Relaxed structures: P63mc InN(11-20) on F-43m GaAs(110)

2 cells of InN(11-20) on 3 of GaAs(110), with [0001] along [001]; the film is strained by −1.3% and −2.3% in the plane and +1.9% along its normal. The learned potential PET-MAD placed the film on the substrate, for up to three pairs of terminations. DFT then relaxed up to 6 Å on each side of the interface, with the rest of the substrate held and the rest of the film rigid, and the same atoms of each slab alone.

The interface (36 As, 36 Ga, 52 In and 52 N atoms), relaxed in r2SCAN+rVV10:
176
Lattice="0 5.6497 0 -11.9848 0 0 0 0 60.48" pbc="T T F"
As -7.998 1.229 7.254
As -4.003 1.229 7.254
As -0.008 1.229 7.254
Ga -9.995 2.421 7.923
Ga -6 2.421 7.923
Ga -2.005 2.421 7.923
Ga -7.991 0.015 9.408
Ga -3.996 0.015 9.408
Ga -0.001 0.015 9.408
As -9.99 4.246 9.508
As -5.995 4.246 9.508
As -2 4.246 9.508
As -7.991 1.387 11.473
As -3.996 1.387 11.473
As -0.001 1.387 11.473
Ga -9.987 2.811 11.505
Ga -5.992 2.811 11.505
Ga -1.998 2.811 11.505
Ga -7.99 0 13.487
Ga -3.995 0 13.487
Ga 0 0 13.487
As -9.987 4.237 13.487
As -5.992 4.237 13.487
As -1.997 4.237 13.487
As -7.99 1.412 15.484
As -3.995 1.412 15.484
As 0 1.412 15.484
Ga -9.987 2.825 15.484
Ga -5.992 2.825 15.484
Ga -1.997 2.825 15.484
Ga -7.99 0 17.482
Ga -3.995 0 17.482
Ga 0 0 17.482
As -9.987 4.237 17.482
As -5.992 4.237 17.482
As -1.997 4.237 17.482
As -7.99 1.412 19.479
As -3.995 1.412 19.479
As 0 1.412 19.479
Ga -9.987 2.825 19.479
Ga -5.992 2.825 19.479
Ga -1.997 2.825 19.479
Ga -7.99 0 21.477
Ga -3.995 0 21.477
Ga 0 0 21.477
As -9.987 4.237 21.477
As -5.992 4.237 21.477
As -1.997 4.237 21.477
As -7.99 1.412 23.474
As -3.995 1.412 23.474
As 0 1.412 23.474
Ga -9.987 2.825 23.474
Ga -5.992 2.825 23.474
Ga -1.997 2.825 23.474
As -5.97 4.245 25.418
As -10.014 4.266 25.435
Ga -7.992 5.618 25.427
Ga -3.965 0.012 25.523
Ga -0.039 0.02 25.498
As -2.002 4.22 25.529
Ga -5.93 2.729 27.311
As -8.003 1.398 27.358
Ga -9.997 2.81 27.369
As -0.024 1.473 27.507
As -3.941 1.366 27.618
Ga -2.033 2.886 27.608
As -6.007 4.16 29.177
Ga -8.028 5.601 29.303
As -9.978 4.089 29.398
Ga -11.717 0.099 29.49
As -2.029 4.454 29.711
Ga -4.402 0.177 29.791
N -11.484 0.885 31.325
N -5.141 0.943 31.396
In -11.301 3.025 31.418
In -5.559 3.051 31.522
N -1.416 3.735 31.457
In -7.433 0.367 31.679
In -1.395 0.238 31.932
N -7.279 3.99 32.149
In -10.457 0.224 33.27
In -4.542 0.204 33.327
In -2.474 3.069 33.317
N -10.605 3.728 33.318
N -4.455 3.718 33.301
N -8.499 0.992 33.442
N -2.509 0.934 33.485
In -8.526 3.12 33.484
N -11.458 0.884 35.089
N -5.476 0.918 35.123
In -5.492 3.083 35.109
N -1.542 3.716 35.148
In -7.516 0.235 35.188
In -1.5 0.21 35.246
In -11.497 3.044 35.156
N -7.512 3.754 35.277
In -10.546 0.232 36.966
In -4.554 0.232 36.966
N -8.508 0.902 36.965
N -2.516 0.902 36.965
In -8.52 3.057 36.966
In -2.527 3.057 36.966
N -10.554 3.727 36.966
N -4.562 3.727 36.966
In -7.55 0.232 38.769
In -1.558 0.232 38.769
N -11.504 0.902 38.769
N -5.512 0.902 38.769
In -11.516 3.057 38.769
In -5.524 3.057 38.769
N -7.558 3.727 38.769
N -1.566 3.727 38.769
In -10.546 0.232 40.572
In -4.554 0.232 40.572
N -8.508 0.902 40.572
N -2.516 0.902 40.572
In -8.52 3.057 40.572
In -2.527 3.057 40.572
N -10.554 3.727 40.572
N -4.562 3.727 40.572
In -7.55 0.232 42.375
In -1.558 0.232 42.375
N -11.504 0.902 42.375
N -5.512 0.902 42.375
In -11.516 3.057 42.375
In -5.524 3.057 42.375
N -7.558 3.727 42.375
N -1.566 3.727 42.375
In -10.546 0.232 44.178
In -4.554 0.232 44.178
N -8.508 0.902 44.178
N -2.516 0.902 44.178
In -8.52 3.057 44.178
In -2.527 3.057 44.178
N -10.554 3.727 44.178
N -4.562 3.727 44.178
In -7.55 0.232 45.981
In -1.558 0.232 45.981
N -11.504 0.902 45.981
N -5.512 0.902 45.981
In -11.516 3.057 45.981
In -5.524 3.057 45.981
N -7.558 3.727 45.981
N -1.566 3.727 45.981
In -10.546 0.232 47.784
In -4.554 0.232 47.784
N -8.508 0.902 47.784
N -2.516 0.902 47.784
In -8.52 3.057 47.785
In -2.527 3.057 47.785
N -10.554 3.727 47.785
N -4.562 3.727 47.785
In -7.539 0.222 49.561
In -1.546 0.222 49.561
N -11.495 0.893 49.595
N -5.502 0.893 49.595
In -11.526 3.047 49.561
In -5.534 3.047 49.561
N -7.57 3.717 49.595
N -1.578 3.717 49.595
In -10.522 0.228 51.422
In -4.529 0.228 51.422
N -8.501 0.902 51.379
N -2.509 0.902 51.379
In -8.544 3.053 51.421
In -2.552 3.053 51.421
N -10.566 3.727 51.379
N -4.573 3.727 51.379
In -7.358 0.085 52.98
In -1.365 0.085 52.98
In -11.709 2.912 52.98
In -5.717 2.912 52.98
N -11.448 0.887 53.233
N -5.456 0.887 53.233
N -7.619 3.711 53.233
N -1.626 3.711 53.233

The strained slab of P63mc InN(11-20) alone (52 In and 52 N atoms), relaxed in r2SCAN+rVV10:
104
Lattice="0 5.6497 0 -11.9848 0 0 0 0 35.84" pbc="T T F"
N -11.443 0.876 7.063
N -5.451 0.876 7.063
N -7.603 3.7 7.063
N -1.611 3.701 7.063
In -7.365 0.088 7.289
In -1.373 0.088 7.289
In -11.681 2.913 7.289
In -5.688 2.913 7.289
In -10.517 0.225 8.875
In -4.525 0.225 8.875
N -8.495 0.9 8.914
N -2.502 0.9 8.913
In -8.528 3.05 8.876
In -2.536 3.05 8.875
N -10.551 3.725 8.914
N -4.559 3.725 8.914
In -7.53 0.221 10.725
In -1.538 0.221 10.725
N -11.485 0.891 10.706
N -5.492 0.891 10.706
In -11.515 3.046 10.726
In -5.522 3.046 10.726
N -7.56 3.716 10.707
N -1.568 3.716 10.707
In -10.536 0.23 12.511
In -4.544 0.23 12.511
N -8.498 0.9 12.511
N -2.506 0.9 12.511
In -8.51 3.054 12.511
In -2.517 3.054 12.511
N -10.545 3.725 12.511
N -4.552 3.725 12.511
In -7.54 0.23 14.314
In -1.548 0.23 14.314
N -11.494 0.9 14.314
N -5.502 0.9 14.314
In -11.506 3.054 14.315
In -5.514 3.054 14.315
N -7.548 3.725 14.314
N -1.556 3.725 14.314
In -10.536 0.23 16.117
In -4.544 0.23 16.117
N -8.498 0.9 16.117
N -2.506 0.9 16.117
In -8.51 3.054 16.118
In -2.517 3.054 16.118
N -10.545 3.725 16.117
N -4.552 3.725 16.117
In -7.54 0.23 17.92
In -1.548 0.23 17.92
N -11.494 0.9 17.92
N -5.502 0.9 17.92
In -11.506 3.054 17.921
In -5.514 3.054 17.921
N -7.548 3.725 17.921
N -1.556 3.725 17.921
In -10.536 0.23 19.724
In -4.544 0.23 19.724
N -8.498 0.9 19.723
N -2.506 0.9 19.723
In -8.51 3.054 19.724
In -2.517 3.054 19.724
N -10.545 3.725 19.724
N -4.552 3.725 19.724
In -7.54 0.23 21.527
In -1.548 0.23 21.527
N -11.494 0.9 21.526
N -5.502 0.9 21.526
In -11.506 3.054 21.527
In -5.514 3.054 21.527
N -7.548 3.725 21.527
N -1.556 3.725 21.527
In -10.536 0.23 23.33
In -4.544 0.23 23.33
N -8.498 0.9 23.33
N -2.506 0.9 23.33
In -8.51 3.054 23.33
In -2.517 3.054 23.33
N -10.545 3.725 23.33
N -4.552 3.725 23.33
In -7.529 0.22 25.106
In -1.537 0.22 25.106
N -11.485 0.891 25.141
N -5.492 0.891 25.141
In -11.516 3.044 25.106
In -5.524 3.044 25.106
N -7.561 3.715 25.14
N -1.568 3.715 25.14
N -8.491 0.9 26.924
N -2.499 0.9 26.924
N -10.556 3.725 26.924
N -4.563 3.725 26.924
In -10.512 0.226 26.968
In -4.52 0.226 26.968
In -8.534 3.05 26.967
In -2.542 3.05 26.967
In -7.348 0.083 28.525
In -1.356 0.083 28.525
In -11.699 2.909 28.526
In -5.707 2.909 28.526
N -11.439 0.885 28.778
N -5.446 0.885 28.778
N -7.609 3.709 28.778
N -1.617 3.709 28.778
